Relaxed structures: Pa-3 RuTe2(111) on P63/mmc SrAgP(0001)

1 cell of RuTe2(111) on 4 of SrAgP(0001), with [01-1] along [11-20]; the film is strained by −3.2% and −3.2% in the plane and +2.3% along its normal. The learned potential PET-MAD placed the film on the substrate, for up to three pairs of terminations. DFT then relaxed up to 6 Å on each side of the interface, with the rest of the substrate held and the rest of the film rigid, and the same atoms of each slab alone.

The interface (24 Ag, 24 P, 24 Ru, 24 Sr and 48 Te atoms), relaxed in r2SCAN+rVV10:
144
Lattice="-8.7879 0 0 4.394 -7.6106 0 0 0 61.44" pbc="T T F"
Ag 0.385 -4.852 6.711
Ag -1.812 -1.047 6.711
P 2.133 -6.38 7.33
P -0.064 -2.574 7.33
Sr 2.095 -3.865 9.019
Sr -0.101 -0.06 9.019
Sr 0.096 -7.555 9.113
Sr -2.101 -3.749 9.113
Ag -2.211 -6.35 11.04
Ag -4.408 -2.545 11.04
Ag 2.224 -6.329 11.123
P -4.377 -5.064 11.078
Ag 0.027 -2.523 11.123
P -6.574 -1.258 11.078
P -0.011 -5.08 11.177
P -2.208 -1.274 11.177
Sr -2.197 -3.805 13.164
Sr 2.197 -3.805 13.164
Sr -4.394 0 13.164
Sr 0 0 13.164
P -2.197 -6.342 15.227
P 2.197 -6.342 15.227
Ag -4.394 -5.074 15.227
Ag 0 -5.074 15.227
P -4.394 -2.537 15.227
P 0 -2.537 15.227
Ag -6.591 -1.268 15.227
Ag -2.197 -1.268 15.227
Sr -2.197 -3.805 17.29
Sr 2.197 -3.805 17.29
Sr -4.394 0 17.29
Sr 0 0 17.29
Ag -2.197 -6.342 19.352
Ag 2.197 -6.342 19.352
P -4.394 -5.074 19.352
P 0 -5.074 19.352
Ag -4.394 -2.537 19.352
Ag 0 -2.537 19.352
P -6.591 -1.268 19.352
P -2.197 -1.268 19.352
Sr -2.197 -3.805 21.415
Sr 2.197 -3.805 21.415
Sr -4.394 0 21.415
Sr 0 0 21.415
P -2.197 -6.342 23.478
P 2.197 -6.342 23.478
Ag -4.394 -5.074 23.478
Ag 0 -5.074 23.478
P -4.394 -2.537 23.478
P 0 -2.537 23.478
Ag -6.591 -1.268 23.478
Ag -2.197 -1.268 23.478
Sr -2.197 -3.805 25.541
Sr 2.197 -3.805 25.541
Sr -4.394 0 25.541
Sr 0 0 25.541
Ag -2.184 -6.337 27.592
Ag 2.141 -6.341 27.626
P -4.392 -5.063 27.57
P -0.017 -5.083 27.649
Ag -0.009 -2.568 27.634
Ag -4.372 -2.525 27.627
P -6.579 -1.28 27.577
P -2.204 -1.281 27.575
Sr 4.363 -7.572 29.437
Sr -6.507 -3.78 29.666
Sr -2.219 -3.868 29.768
Sr -4.539 -0.033 29.806
Te 2.269 -6.41 31.468
Te 0.116 -2.311 31.468
P -2.673 -6.773 31.768
P -4.31 -2.621 31.841
Ag -4.341 -5.04 32.311
Ag -6.28 -1.333 32.5
Te -0.771 -5.248 32.781
Te -2.74 -1.588 33.554
Ru -2.646 -6.641 34.035
Ru 1.375 -6.62 34.041
Ru -0.485 -2.853 34.027
Ru -4.832 -2.999 34.185
Te 1.712 -4.122 34.532
Te -8.186 -0.94 35.375
Te -3.802 -4.883 35.519
Te -0.601 -6.725 35.608
Te 2.673 -7.316 36.338
Te -1.559 -3.477 36.407
Te -4.922 -1.754 36.459
Te 1.646 -4.17 37.377
Ru -4.942 -5.445 37.835
Ru -7.148 -1.632 37.835
Ru -2.737 -1.628 37.838
Ru -0.546 -5.433 37.868
Te -2.746 -6.707 38.317
Te 0.519 -7.359 39.273
Te -3.811 -3.551 39.272
Te -0.557 -1.594 39.275
Te 2.778 -6.05 40.206
Te -0.549 -4.203 40.207
Te -6.075 -2.251 40.205
Te -2.748 -6.705 41.165
Ru -2.748 -4.17 41.634
Ru 1.646 -4.168 41.632
Ru -4.942 -0.365 41.633
Ru -0.55 -0.361 41.64
Te -2.746 -1.633 42.107
Te 0.583 -6.088 43.062
Te -4.951 -4.131 43.065
Te 0.519 -2.285 43.063
Te 3.845 -6.74 43.997
Te -1.681 -4.788 43.995
Te -6.01 -0.976 43.996
Te -2.748 -1.631 44.955
Ru -2.748 -6.705 45.422
Ru 1.646 -6.707 45.424
Ru -4.944 -2.898 45.429
Ru -0.548 -2.902 45.422
Te 1.648 -4.17 45.896
Te -0.557 -6.667 46.855
Te -3.875 -4.822 46.853
Te 0.583 -1.014 46.852
Te 2.713 -7.325 47.785
Te -1.616 -3.513 47.786
Te -4.943 -1.666 47.787
Te 1.646 -4.168 48.745
Ru -4.942 -5.439 49.212
Ru -0.55 -5.434 49.219
Ru -7.142 -1.633 49.214
Ru -2.748 -1.631 49.212
Te -2.741 -6.703 49.701
Te -0.565 -1.563 50.608
Te 0.464 -7.385 50.671
Te -3.75 -3.573 50.679
Te -6.076 -2.311 51.513
Te 2.724 -6.028 51.568
Te -0.481 -4.17 51.577
Te -2.805 -6.753 52.583
Ru -0.653 -0.323 52.824
Ru -2.661 -4.192 52.961
Ru 1.708 -4.175 52.988
Ru -5.035 -0.49 53.003
Te -2.726 -1.629 53.529
Te -0.097 -5.711 54.342
Te -4.829 -4.51 54.519
Te -6.299 -2.104 54.777

The strained slab of Pa-3 RuTe2(111) alone (24 Ru and 48 Te atoms), relaxed in r2SCAN+rVV10:
72
Lattice="-8.7879 0 0 4.394 -7.6106 0 0 0 35.84" pbc="T T F"
Te -8.016 -1.145 6.698
Te 3.661 -6.372 6.93
Te -0.899 -5.261 7.224
Te -2.841 -1.641 7.82
Ru -2.85 -6.699 8.445
Ru 1.442 -6.65 8.428
Ru -0.488 -2.799 8.394
Ru -4.883 -2.946 8.644
Te 1.67 -4.122 8.881
Te -0.678 -6.773 9.898
Te -3.873 -4.865 9.875
Te 0.514 -0.963 9.916
Te 2.578 -7.316 10.754
Te -1.617 -3.497 10.761
Te -4.963 -1.744 10.86
Te 1.585 -4.192 11.754
Ru -4.995 -5.454 12.213
Ru -0.608 -5.456 12.225
Ru -7.196 -1.651 12.241
Ru -2.789 -1.65 12.234
Te -2.796 -6.724 12.7
Te 0.469 -7.376 13.656
Te -3.861 -3.569 13.655
Te -0.607 -1.611 13.658
Te 2.728 -6.068 14.59
Te -0.599 -4.221 14.59
Te -6.125 -2.268 14.588
Te -2.798 -6.722 15.548
Ru -2.799 -4.187 16.017
Ru 1.595 -4.186 16.015
Ru -4.992 -0.382 16.016
Ru -0.601 -0.378 16.023
Te -2.796 -1.65 16.49
Te 0.533 -6.106 17.445
Te -5.001 -4.148 17.448
Te 0.469 -2.302 17.446
Te 3.795 -6.758 18.38
Te -1.731 -4.805 18.378
Te -6.06 -0.994 18.379
Te -2.798 -1.649 19.338
Ru -2.799 -6.723 19.805
Ru 1.595 -6.724 19.807
Ru -4.994 -2.915 19.813
Ru -0.598 -2.919 19.805
Te 1.598 -4.187 20.279
Te -0.607 -6.685 21.238
Te -3.925 -4.839 21.236
Te 0.533 -1.032 21.235
Te 2.663 -7.342 22.168
Te -1.666 -3.531 22.169
Te -4.993 -1.684 22.17
Te 1.596 -4.185 23.128
Ru -4.992 -5.456 23.595
Ru -0.601 -5.452 23.602
Ru -7.192 -1.65 23.597
Ru -2.799 -1.649 23.595
Te -2.791 -6.72 24.085
Te -0.615 -1.581 24.992
Te 0.414 -7.403 25.054
Te -3.8 -3.591 25.062
Te -6.126 -2.329 25.897
Te 2.674 -6.045 25.951
Te -0.532 -4.187 25.96
Te -2.855 -6.771 26.966
Ru -0.704 -0.341 27.207
Ru -2.712 -4.21 27.344
Ru 1.658 -4.192 27.371
Ru -5.085 -0.508 27.387
Te -2.777 -1.646 27.913
Te -0.148 -5.728 28.725
Te -4.88 -4.527 28.902
Te -6.35 -2.122 29.16

The interface (24 Ag, 24 P, 24 Ru, 24 Sr and 48 Te atoms), relaxed in r2SCAN+rVV10:
144
Lattice="-8.7879 0 0 4.394 -7.6106 0 0 0 61.44" pbc="T T F"
Sr -4.307 -7.558 6.7
Sr -6.504 -3.753 6.7
P 2.198 -6.341 8.226
Ag -0.117 -5.142 8.153
P 0.001 -2.536 8.226
Ag -2.314 -1.337 8.153
Ag -4.31 -5.025 8.441
Ag -6.507 -1.219 8.441
P -2.231 -6.36 8.588
P -4.428 -2.555 8.588
Sr 0.043 -7.587 10.39
Sr -2.154 -3.782 10.39
Sr 2.164 -3.825 10.45
Sr -0.033 -0.02 10.45
Ag -2.197 -6.342 12.478
Ag 2.197 -6.342 12.478
P -4.394 -5.074 12.478
P 0 -5.074 12.478
Ag -4.394 -2.537 12.478
Ag 0 -2.537 12.478
P -6.591 -1.268 12.478
P -2.197 -1.268 12.478
Sr -2.197 -3.805 14.541
Sr 2.197 -3.805 14.541
Sr -4.394 0 14.541
Sr 0 0 14.541
P -2.197 -6.342 16.604
P 2.197 -6.342 16.604
Ag -4.394 -5.074 16.604
Ag 0 -5.074 16.604
P -4.394 -2.537 16.604
P 0 -2.537 16.604
Ag -6.591 -1.268 16.604
Ag -2.197 -1.268 16.604
Sr -2.197 -3.805 18.667
Sr 2.197 -3.805 18.667
Sr -4.394 0 18.667
Sr 0 0 18.667
Ag -2.197 -6.342 20.73
Ag 2.197 -6.342 20.73
P -4.394 -5.074 20.73
P 0 -5.074 20.73
Ag -4.394 -2.537 20.73
Ag 0 -2.537 20.73
P -6.591 -1.268 20.73
P -2.197 -1.268 20.73
Sr -2.197 -3.805 22.793
Sr 2.197 -3.805 22.793
Sr -4.394 0 22.793
Sr 0 0 22.793
P -2.197 -6.342 24.855
P 2.197 -6.342 24.855
Ag -4.394 -5.074 24.855
Ag 0 -5.074 24.855
P -4.394 -2.537 24.855
P 0 -2.537 24.855
Ag -6.591 -1.268 24.855
Ag -2.197 -1.268 24.855
Sr 0.077 -7.608 26.974
Sr -2.147 -3.765 26.976
Sr 2.16 -3.845 27.035
Sr -0.073 -0.036 27.016
P -6.524 -1.268 28.721
P -4.349 -5.082 28.786
Ag -2.281 -6.395 28.915
P 0.013 -5.082 28.976
P -2.208 -1.267 29.029
Ag -4.456 -2.616 29.079
Ag 2.286 -6.244 29.432
Ag 0.117 -2.353 29.384
Sr -2.125 -3.923 30.863
Sr -4.628 -0.039 30.875
Te 2.049 -6.053 32.647
Te 0.26 -2.166 32.638
Te -4.404 -2.712 32.726
Te -2.183 -6.207 33.311
Ru 4.213 -7.348 34.005
Ru -6.591 -3.648 34.004
Ru -2.004 -3.539 34.071
Ru -4.376 -0.063 34.072
Te -2.18 -1.111 34.646
Te -5.482 -5.458 35.484
Te 0.09 -3.693 35.482
Te -5.578 -1.786 35.501
Te -0.008 -6.299 36.347
Te -3.175 -4.234 36.344
Te -7.798 -0.386 36.341
Te -2.192 -1.108 37.421
Ru -2.194 -6.181 37.794
Ru 2.206 -6.173 37.822
Ru -4.401 -2.382 37.818
Ru 0.014 -2.38 37.821
Te -6.587 -3.646 38.28
Te -4.383 -6.144 39.238
Te -1.064 -4.298 39.236
Te -5.522 -0.49 39.235
Te 1.136 -6.801 40.168
Te -3.323 -2.989 40.169
Te 0.003 -1.142 40.17
Te -6.586 -3.644 41.128
Ru -4.389 -4.91 41.603
Ru 0.003 -4.915 41.596
Ru -6.585 -1.109 41.597
Ru -2.191 -1.108 41.595
Te -2.193 -6.183 42.069
Te 3.33 -6.835 43.026
Te -1.128 -3.027 43.025
Te -4.383 -1.07 43.028
Te 1.071 -5.526 43.959
Te -4.391 -3.679 43.96
Te -7.652 -1.727 43.958
Te -2.192 -6.181 44.918
Ru -4.391 -7.451 45.385
Ru 0.005 -7.447 45.392
Ru -6.585 -3.644 45.385
Ru -2.191 -3.646 45.387
Te -2.193 -1.109 45.859
Te -5.522 -5.564 46.815
Te 0.011 -3.607 46.818
Te -5.458 -1.761 46.816
Te 0.003 -6.216 47.749
Te -3.258 -4.264 47.748
Te -7.717 -0.453 47.749
Te -2.192 -1.107 48.708
Ru -2.191 -6.181 49.175
Ru 2.203 -6.183 49.177
Ru -4.391 -2.378 49.175
Ru 0.005 -2.374 49.182
Te -6.593 -3.642 49.664
Te -4.374 -6.113 50.571
Te -1.009 -4.324 50.634
Te -5.584 -0.513 50.642
Te 1.137 -6.861 51.476
Te -3.269 -2.967 51.531
Te -0.064 -1.109 51.54
Te -6.529 -3.692 52.546
Ru -4.286 -4.873 52.787
Ru -6.672 -1.131 52.924
Ru 0.096 -5.04 52.966
Ru -2.253 -1.114 52.951
Te -2.213 -6.178 53.492
Te -0.448 -2.65 54.305
Te -4.504 -1.449 54.482
Te 1.36 -6.654 54.739

The interface (24 Ag, 24 P, 24 Ru, 24 Sr and 48 Te atoms), relaxed in r2SCAN+rVV10:
144
Lattice="-8.7879 0 0 4.394 -7.6106 0 0 0 61.44" pbc="T T F"
Sr -4.307 -7.558 6.903
Sr -6.504 -3.753 6.903
P 2.198 -6.341 8.429
Ag -0.117 -5.142 8.355
P 0.001 -2.536 8.429
Ag -2.314 -1.337 8.355
Ag -4.31 -5.025 8.643
Ag -6.507 -1.219 8.643
P -2.231 -6.36 8.791
P -4.428 -2.555 8.791
Sr 0.043 -7.587 10.592
Sr -2.154 -3.782 10.592
Sr 2.164 -3.825 10.653
Sr -0.033 -0.02 10.653
Ag -2.197 -6.342 12.681
Ag 2.197 -6.342 12.681
P -4.394 -5.074 12.681
P 0 -5.074 12.681
Ag -4.394 -2.537 12.681
Ag 0 -2.537 12.681
P -6.591 -1.268 12.681
P -2.197 -1.268 12.681
Sr -2.197 -3.805 14.744
Sr 2.197 -3.805 14.744
Sr -4.394 0 14.744
Sr 0 0 14.744
P -2.197 -6.342 16.807
P 2.197 -6.342 16.807
Ag -4.394 -5.074 16.807
Ag 0 -5.074 16.807
P -4.394 -2.537 16.807
P 0 -2.537 16.807
Ag -6.591 -1.268 16.807
Ag -2.197 -1.268 16.807
Sr -2.197 -3.805 18.869
Sr 2.197 -3.805 18.869
Sr -4.394 0 18.869
Sr 0 0 18.869
Ag -2.197 -6.342 20.932
Ag 2.197 -6.342 20.932
P -4.394 -5.074 20.932
P 0 -5.074 20.932
Ag -4.394 -2.537 20.932
Ag 0 -2.537 20.932
P -6.591 -1.268 20.932
P -2.197 -1.268 20.932
Sr -2.197 -3.805 22.995
Sr 2.197 -3.805 22.995
Sr -4.394 0 22.995
Sr 0 0 22.995
P -2.197 -6.342 25.058
P 2.197 -6.342 25.058
Ag -4.394 -5.074 25.058
Ag 0 -5.074 25.058
P -4.394 -2.537 25.058
P 0 -2.537 25.058
Ag -6.591 -1.268 25.058
Ag -2.197 -1.268 25.058
Sr 0.051 -7.567 27.182
Sr 2.125 -3.867 27.232
Sr -2.134 -3.811 27.184
Sr -0.05 -0.022 27.236
P -6.541 -1.259 28.935
P -4.37 -5.077 28.995
Ag -4.47 -2.604 29.121
P -0.021 -5.095 29.226
P -2.197 -1.27 29.18
Ag -2.3 -6.39 29.287
Ag 2.262 -6.246 29.623
Ag 0.132 -2.432 29.565
Sr -2.264 -3.722 31.078
Sr -4.535 -0.205 31.087
Te 2.356 -6.634 32.879
Te 0.433 -2.501 32.866
Te -2.357 -6.294 32.961
Te -4.278 -2.62 33.548
Ru 2.328 -4.108 34.247
Ru -8.662 -0.102 34.238
Ru -0.068 -7.58 34.297
Ru -1.886 -3.788 34.29
Te 0.134 -5.152 34.874
Te -5.283 -5.843 35.716
Te -0.974 -1.899 35.715
Te -6.545 -0.149 35.74
Te -3.071 -4.451 36.579
Te -6.447 -2.763 36.579
Te -3.285 -0.674 36.581
Te 0.126 -5.162 37.653
Ru -4.269 -2.628 38.029
Ru -2.081 -6.437 38.055
Ru 2.333 -6.434 38.053
Ru 0.124 -2.618 38.053
Te -8.662 -0.091 38.514
Te -5.333 -4.546 39.469
Te -2.079 -2.588 39.472
Te -5.397 -0.743 39.471
Te 1.256 -7.045 40.404
Te -2.071 -5.198 40.404
Te 1.191 -3.246 40.403
Te -8.664 -0.089 41.362
Ru -4.27 -5.164 41.831
Ru 0.124 -5.163 41.829
Ru -6.464 -1.359 41.83
Ru -2.072 -1.355 41.837
Te -4.268 -2.627 42.304
Te -0.939 -7.083 43.259
Te 2.315 -5.125 43.262
Te -1.003 -3.279 43.26
Te -3.203 -5.782 44.192
Te -7.532 -1.971 44.194
Te -2.071 -0.124 44.194
Te -4.27 -2.626 45.152
Ru -6.466 -3.892 45.627
Ru -2.07 -3.896 45.62
Ru -8.664 -0.089 45.619
Ru -4.27 -0.091 45.621
Te 0.126 -5.164 46.094
Te -0.939 -2.009 47.049
Te -5.397 -5.816 47.05
Te -6.473 -0.051 47.052
Te -3.138 -4.508 47.983
Te -6.465 -2.661 47.984
Te -3.203 -0.709 47.982
Te 0.124 -5.162 48.942
Ru -2.072 -6.429 49.416
Ru 2.324 -6.433 49.409
Ru -4.27 -2.626 49.409
Ru 0.124 -2.627 49.411
Te -8.664 -0.09 49.837
Te -5.283 -4.567 50.86
Te -2.085 -2.532 50.865
Te -5.442 -0.775 50.862
Te 1.186 -7.029 51.757
Te -2.021 -5.145 51.759
Te 1.212 -3.311 51.754
Te -8.663 -0.092 52.636
Ru -4.196 -5.198 53.124
Ru -6.529 -1.409 53.122
Ru -2.081 -1.276 53.129
Ru 0.129 -5.163 53.212
Te -4.272 -2.627 53.733
Te -1.667 -6.718 54.524
Te 2.364 -5.934 54.531
Te -0.328 -2.835 54.525

The strained slab of Pa-3 RuTe2(111) alone (24 Ru and 48 Te atoms), relaxed in r2SCAN+rVV10:
72
Lattice="-8.7879 0 0 4.394 -7.6106 0 0 0 35.84" pbc="T T F"
Te 2.277 -6.768 7.212
Te -2.315 -6.231 7.199
Te 0.451 -2.52 7.192
Te -4.262 -2.63 7.807
Ru -8.665 -0.108 8.418
Ru 2.337 -4.068 8.467
Ru -1.923 -3.802 8.477
Ru -4.417 0 8.459
Te 0.131 -5.161 9.057
Te -5.277 -5.837 9.905
Te -0.98 -1.911 9.915
Te -6.533 -0.147 9.903
Te -3.061 -4.449 10.774
Te -6.435 -2.76 10.774
Te -3.289 -0.672 10.774
Te 0.134 -5.165 11.84
Ru -2.068 -6.438 12.237
Ru 2.339 -6.436 12.238
Ru -4.259 -2.627 12.223
Ru 0.134 -2.623 12.239
Te -8.652 -0.093 12.703
Te -5.323 -4.548 13.659
Te -2.069 -2.59 13.662
Te -5.387 -0.745 13.66
Te 1.266 -7.047 14.593
Te -2.061 -5.2 14.593
Te 1.201 -3.248 14.592
Te -8.654 -0.091 15.552
Ru -4.261 -5.166 16.021
Ru 0.133 -5.165 16.019
Ru -6.454 -1.361 16.019
Ru -2.063 -1.357 16.026
Te -4.258 -2.63 16.493
Te -0.929 -7.085 17.448
Te -0.994 -3.282 17.45
Te 2.325 -5.127 17.452
Te -3.193 -5.785 18.382
Te -7.522 -1.973 18.383
Te -2.061 -0.126 18.383
Te -4.26 -2.628 19.342
Ru -6.457 -3.894 19.816
Ru -2.06 -3.898 19.809
Ru -8.655 -0.091 19.808
Ru -4.261 -0.093 19.811
Te 0.136 -5.166 20.283
Te -5.387 -5.818 21.239
Te -0.929 -2.011 21.238
Te -6.463 -0.054 21.241
Te -3.128 -4.51 22.173
Te -6.455 -2.663 22.173
Te -3.193 -0.711 22.171
Te 0.134 -5.165 23.131
Ru -2.063 -6.431 23.606
Ru 2.334 -6.435 23.599
Ru -4.261 -2.628 23.598
Ru 0.133 -2.629 23.6
Te -8.654 -0.092 24.027
Te -5.274 -4.569 25.049
Te -2.075 -2.534 25.054
Te -5.432 -0.777 25.051
Te 1.196 -7.031 25.946
Te -2.012 -5.147 25.948
Te 1.221 -3.313 25.943
Te -8.653 -0.094 26.826
Ru -4.186 -5.2 27.313
Ru -6.519 -1.411 27.312
Ru -2.071 -1.278 27.319
Ru 0.138 -5.165 27.401
Te -4.262 -2.629 27.923
Te -1.658 -6.72 28.713
Te 2.373 -5.936 28.72
Te -0.318 -2.837 28.714
